Relaxed structures from a DFT study of these cases:
- interstitial C in Ir (Fm-3m)
- a neutral Ir vacancy in Ir (Fm-3m)
- C trapped at a vacancy in Ir (Fm-3m)
- C migration by the interstitial mechanism in Ir (Fm-3m)

They can include metastable forms, forms that only their symmetry keeps from distorting, and reference structures, such as a clean host or a free molecule. Many lattices were held, and may come from another functional. Learned potentials proposed many of the starting structures, and made any amorphous part.

A supercell (1 C and 108 Ir atoms), relaxed in r2SCAN:
109
Lattice="0 -11.5584 0 -11.5584 0 0 0 0 -11.5584" pbc="T T T"
Ir -3.853 -3.854 -11.555
C -9.632 -9.633 -9.632
Ir -7.598 -9.633 -9.632
Ir -3.853 -9.633 -9.632
Ir -0.108 -9.633 -9.632
Ir -5.768 -7.697 -9.632
Ir -1.937 -7.697 -9.632
Ir -9.632 -7.598 -9.632
Ir -7.696 -5.77 -9.632
Ir -3.853 -5.782 -9.632
Ir -0.009 -5.769 -9.632
Ir -9.632 -3.854 -9.632
Ir -5.781 -3.854 -9.632
Ir -1.924 -3.854 -9.632
Ir -7.696 -1.938 -9.632
Ir -3.853 -1.925 -9.632
Ir -0.009 -1.938 -9.632
Ir -9.632 -0.109 -9.632
Ir -5.768 -0.01 -9.632
Ir -1.937 -0.01 -9.632
Ir -5.768 -9.633 -7.697
Ir -1.937 -9.633 -7.697
Ir -7.681 -7.681 -7.681
Ir -3.853 -7.7 -7.699
Ir -0.025 -7.682 -7.681
Ir -9.632 -5.77 -7.697
Ir -5.773 -5.774 -7.705
Ir -1.932 -5.775 -7.705
Ir -7.699 -3.854 -7.699
Ir -3.853 -3.854 -7.709
Ir -0.006 -3.854 -7.699
Ir -9.632 -1.938 -7.697
Ir -5.773 -1.933 -7.705
Ir -1.932 -1.933 -7.705
Ir -7.681 -0.026 -7.681
Ir -3.853 -0.007 -7.699
Ir -0.025 -0.026 -7.681
Ir -9.632 -9.633 -7.598
Ir -7.696 -9.633 -5.769
Ir -3.853 -9.633 -5.781
Ir -0.009 -9.633 -5.769
Ir -9.632 -7.697 -5.769
Ir -5.773 -7.706 -5.774
Ir -1.932 -7.706 -5.774
Ir -7.705 -5.774 -5.774
Ir -3.853 -5.777 -5.777
Ir -0.001 -5.775 -5.774
Ir -9.632 -3.854 -5.781
Ir -5.776 -3.854 -5.777
Ir -1.929 -3.854 -5.777
Ir -7.705 -1.933 -5.774
Ir -3.853 -1.93 -5.777
Ir 0 -1.933 -5.774
Ir -9.632 -0.01 -5.769
Ir -5.774 -0.002 -5.774
Ir -1.932 -0.002 -5.774
Ir -3.853 -11.556 -3.853
Ir -9.632 -9.633 -3.853
Ir -5.781 -9.633 -3.853
Ir -1.924 -9.633 -3.853
Ir -7.699 -7.7 -3.853
Ir -3.853 -7.71 -3.853
Ir -0.006 -7.7 -3.853
Ir -9.632 -5.782 -3.853
Ir -5.776 -5.777 -3.853
Ir -1.929 -5.777 -3.853
Ir -11.555 -3.854 -3.853
Ir -7.708 -3.854 -3.853
Ir -3.853 -3.854 -3.853
Ir -9.632 -1.925 -3.853
Ir -5.777 -1.93 -3.853
Ir -1.929 -1.93 -3.853
Ir -7.699 -0.007 -3.853
Ir -0.006 -0.007 -3.853
Ir -7.697 -9.633 -1.937
Ir -3.853 -9.633 -1.925
Ir -0.009 -9.633 -1.937
Ir -9.632 -7.697 -1.937
Ir -5.773 -7.706 -1.932
Ir -1.932 -7.706 -1.932
Ir -7.705 -5.774 -1.932
Ir -3.853 -5.777 -1.929
Ir 0 -5.774 -1.932
Ir -9.632 -3.854 -1.925
Ir -5.777 -3.854 -1.929
Ir -1.929 -3.854 -1.929
Ir -7.705 -1.933 -1.932
Ir -3.853 -1.93 -1.929
Ir -0.001 -1.933 -1.932
Ir -9.632 -0.01 -1.937
Ir -5.773 -0.002 -1.932
Ir -1.932 -0.002 -1.932
Ir -9.632 -9.633 -0.108
Ir -5.768 -9.633 -0.009
Ir -1.937 -9.633 -0.009
Ir -7.681 -7.682 -0.025
Ir -3.853 -7.7 -0.006
Ir -0.025 -7.681 -0.025
Ir -9.632 -5.77 -0.009
Ir -5.774 -5.775 -0.001
Ir -1.932 -5.774 -0.001
Ir -7.699 -3.854 -0.007
Ir -0.006 -3.854 -0.006
Ir -9.632 -1.938 -0.009
Ir -5.773 -1.933 -0.001
Ir -1.932 -1.933 -0.001
Ir -7.681 -0.026 -0.025
Ir -3.853 -0.007 -0.007
Ir -0.025 -0.026 -0.025

A supercell (1 C and 107 Ir atoms), relaxed in r2SCAN:
108
Lattice="0 -11.5584 0 -11.5584 0 0 0 0 -11.5584" pbc="T T T"
Ir -9.657 0 -9.663
Ir -11.526 -9.629 -9.629
Ir -7.713 -9.629 -9.629
Ir -3.874 -9.61 -9.61
Ir -9.628 -7.706 -9.632
Ir -5.784 -7.702 -9.63
Ir -1.926 -7.707 -9.633
Ir -11.552 -5.78 -9.629
Ir -7.704 -5.78 -9.629
Ir -3.856 -5.78 -9.628
Ir -9.628 -3.853 -9.632
Ir -5.784 -3.857 -9.63
Ir -1.926 -3.852 -9.633
Ir -11.526 -1.93 -9.629
Ir -7.713 -1.93 -9.629
Ir -3.874 -1.949 -9.61
Ir -5.784 -0.001 -9.63
Ir -1.886 -0.001 -9.562
Ir -9.628 -9.632 -7.706
Ir -5.784 -9.63 -7.702
Ir -1.926 -9.634 -7.707
Ir -7.709 -7.706 -7.706
Ir -3.85 -7.702 -7.702
Ir -0.003 -7.704 -7.703
Ir -9.63 -5.78 -7.701
Ir -5.779 -5.78 -7.703
Ir -1.927 -5.78 -7.711
Ir -7.709 -3.853 -7.706
Ir -3.85 -3.857 -7.702
Ir -0.003 -3.856 -7.703
Ir -9.628 -1.927 -7.706
Ir -5.784 -1.929 -7.702
Ir -1.926 -1.926 -7.706
Ir -11.537 0 -7.717
Ir -7.709 0 -7.712
Ir -3.868 0 -7.694
Ir -11.552 -9.629 -5.779
Ir -7.704 -9.63 -5.779
Ir -3.856 -9.629 -5.779
Ir -9.63 -7.702 -5.779
Ir -5.779 -7.704 -5.779
Ir -1.927 -7.711 -5.779
Ir -7.704 -5.78 -5.779
Ir -3.85 -5.78 -5.779
Ir -0.004 -5.78 -5.779
Ir -9.63 -3.858 -5.779
Ir -5.779 -3.856 -5.779
Ir -1.927 -3.848 -5.779
Ir -11.552 -1.93 -5.779
Ir -7.703 -1.93 -5.779
Ir -3.856 -1.931 -5.779
Ir -9.631 -0.001 -5.779
Ir -5.792 0 -5.779
Ir -1.924 0 -5.779
Ir -9.628 -9.632 -3.853
Ir -5.784 -9.63 -3.857
Ir -1.926 -9.634 -3.852
Ir -7.709 -7.706 -3.853
Ir -3.85 -7.702 -3.857
Ir -0.003 -7.704 -3.856
Ir -9.63 -5.78 -3.857
Ir -5.779 -5.78 -3.856
Ir -7.709 -3.853 -3.853
Ir -3.85 -3.857 -3.857
Ir -0.003 -3.856 -3.856
Ir -9.628 -1.927 -3.853
Ir -5.784 -1.929 -3.857
Ir -1.926 -1.926 -3.852
Ir -3.868 0 -3.865
Ir -1.927 -5.78 -3.848
Ir -11.537 0 -3.842
Ir -7.709 -0.001 -3.847
Ir -1.887 -0.001 -1.997
Ir -11.526 -9.629 -1.93
Ir -7.713 -9.629 -1.93
Ir -3.874 -9.61 -1.949
Ir -9.628 -7.706 -1.927
Ir -5.784 -7.702 -1.929
Ir -1.926 -7.707 -1.925
Ir -11.552 -5.78 -1.929
Ir -7.704 -5.78 -1.929
Ir -3.856 -5.78 -1.93
Ir -9.628 -3.853 -1.927
Ir -5.784 -3.857 -1.929
Ir -1.926 -3.853 -1.925
Ir -11.526 -1.931 -1.93
Ir -7.713 -1.93 -1.93
Ir -3.874 -1.95 -1.949
Ir -9.657 0 -1.895
Ir -5.784 -0.001 -1.929
Ir -9.657 -9.664 0
Ir -5.784 -9.63 0
Ir -1.887 -9.562 0
Ir -11.537 -7.717 0
Ir -7.709 -7.712 0
Ir -3.868 -7.694 0
Ir -9.63 -5.78 0
Ir -5.792 -5.78 0
Ir -1.924 -5.78 0
Ir -3.868 -3.865 0
Ir -11.537 -3.842 0
Ir -7.709 -3.847 0
Ir -1.886 -1.997 0
Ir -9.657 -1.896 0
Ir -5.784 -1.93 0
Ir -7.734 -0.001 0
Ir -3.912 -0.001 0
C -1.833 0 0
